Relaxed crystal structures

La2YC6 (C2/m), relaxed in r2SCAN:
{"group": "C2/m", "cell": {"a": 7.567, "b": 3.84, "c": 10.024, "beta": 98.3}, "sites": [["La", "4i", 0.334, 0, 0.3272], ["Y", "2a", 0, 0, 0], ["C", "4i", 0.0654, 0, 0.4651], ["C", "4i", 0.2638, 0, 0.8818], ["C", "4i", 0.4009, 0, 0.8192]]}

LaRuC2 (Amm2), relaxed in r2SCAN:
{"group": "Amm2", "cell": {"a": 4.098, "b": 4.747, "c": 6.262}, "sites": [["La", "2a", 0, 0, 0], ["Ru", "2b", 0.5, 0, 0.6187], ["C", "4e", 0.5, 0.1454, 0.2966]]}

LaRuC2 (Cmcm), relaxed in r2SCAN:
{"group": "Cmcm", "cell": {"a": 4.363, "b": 9.854, "c": 5.335}, "sites": [["La", "4c", 0, 0.3182, 0.25], ["Ru", "4a", 0, 0, 0], ["C", "8g", 0.3439, 0.0787, 0.25]]}

LaMnC2 (Amm2), relaxed in r2SCAN:
{"group": "Amm2", "cell": {"a": 4.009, "b": 4.7, "c": 6.217}, "sites": [["La", "2a", 0, 0, 0], ["Mn", "2b", 0.5, 0, 0.5948], ["C", "4e", 0.5, 0.1495, 0.2852]]}

LaOsC2 (Amm2), relaxed in PBE:
{"group": "Amm2", "cell": {"a": 4.189, "b": 4.773, "c": 6.208}, "sites": [["La", "2a", 0, 0, 0], ["Os", "2b", 0.5, 0, 0.611], ["C", "4e", 0.5, 0.1485, 0.2902]]}

La3RuC4 (Immm), relaxed in PBE:
{"group": "Immm", "cell": {"a": 4.156, "b": 4.567, "c": 13.741}, "sites": [["Ru", "2a", 0, 0, 0], ["La", "2c", 0.5, 0.5, 0], ["La", "4j", 0.5, 0, 0.1829], ["C", "8l", 0, 0.3483, 0.1183]]}

LaCrC2 (Amm2), relaxed in r2SCAN:
{"group": "Amm2", "cell": {"a": 3.959, "b": 4.773, "c": 6.259}, "sites": [["La", "2a", 0, 0, 0], ["Cr", "2b", 0.5, 0, 0.5905], ["C", "4e", 0.5, 0.1503, 0.2806]]}

LaCrC2 (Cc), relaxed in r2SCAN:
{"group": "Cc", "cell": {"a": 5.58, "b": 5.603, "c": 7.745, "beta": 101.27}, "sites": [["La", "4a", 0, 0.9335, 0], ["Cr", "4a", 0.9492, 0.5688, 0.2969], ["C", "4a", 0.0297, 0.4192, 0.0663], ["C", "4a", 0.1778, 0.3135, 0.2152]]}

LaCrC2 (P4/nmm), relaxed in r2SCAN:
{"group": "P4/nmm", "origin": 2, "cell": {"a": 3.798, "c": 8.111}, "sites": [["Cr", "2a", 0.75, 0.25, 0], ["La", "2c", 0.25, 0.25, 0.6662], ["C", "2c", 0.25, 0.25, 0.1725], ["C", "2c", 0.25, 0.25, 0.3415]]}

LaMnC2 (Pmc21), relaxed in r2SCAN:
{"group": "Pmc2_1", "cell": {"a": 4.008, "b": 3.889, "c": 7.52}, "sites": [["La", "2a", 0, 0.874, 0], ["Mn", "2b", 0.5, 0.6328, 0.2971], ["C", "2b", 0.5, 0.3469, 0.0664], ["C", "2b", 0.5, 0.1315, 0.216]]}
